Relaxed structures: YCd4PO4

Biaxial strain was applied to YCd4PO4 in the (001) plane. Positive strain is tensile. The atoms and the rest of the lattice relaxed, so that the only stress is the imposed one.

YCd4PO4 (P4/mmm), +0.8% biaxial strain in the (001) plane, relaxed in PBE:
{"group": "P4/mmm", "cell": {"a": 4.695, "c": 7.761}, "sites": [["Cd", "4i", 0, 0.5, 0.2027], ["O", "2e", 0, 0.5, 0.5], ["O", "2h", 0.5, 0.5, 0.2127], ["P", "1a", 0, 0, 0], ["Y", "1d", 0.5, 0.5, 0.5]]}

YCd4PO4 (P4/mmm), +1.6% biaxial strain in the (001) plane, relaxed in PBE:
{"group": "P4/mmm", "cell": {"a": 4.732, "c": 7.722}, "sites": [["Cd", "4i", 0, 0.5, 0.2026], ["O", "2e", 0, 0.5, 0.5], ["O", "2h", 0.5, 0.5, 0.2121], ["P", "1a", 0, 0, 0], ["Y", "1d", 0.5, 0.5, 0.5]]}

YCd4PO4 (P4/mmm), +2.4% biaxial strain in the (001) plane, relaxed in PBE:
{"group": "P4/mmm", "cell": {"a": 4.769, "c": 7.684}, "sites": [["Cd", "4i", 0, 0.5, 0.2025], ["O", "2e", 0, 0.5, 0.5], ["O", "2h", 0.5, 0.5, 0.2116], ["P", "1a", 0, 0, 0], ["Y", "1d", 0.5, 0.5, 0.5]]}

YCd4PO4 (P4/mmm), +2.4% biaxial strain in the (001) plane, other dimensions held, relaxed in PBE:
{"group": "P4/mmm", "cell": {"a": 4.769, "c": 7.803}, "sites": [["Cd", "4i", 0, 0.5, 0.204], ["O", "2e", 0, 0.5, 0.5], ["O", "2h", 0.5, 0.5, 0.2148], ["P", "1a", 0, 0, 0], ["Y", "1d", 0.5, 0.5, 0.5]]}
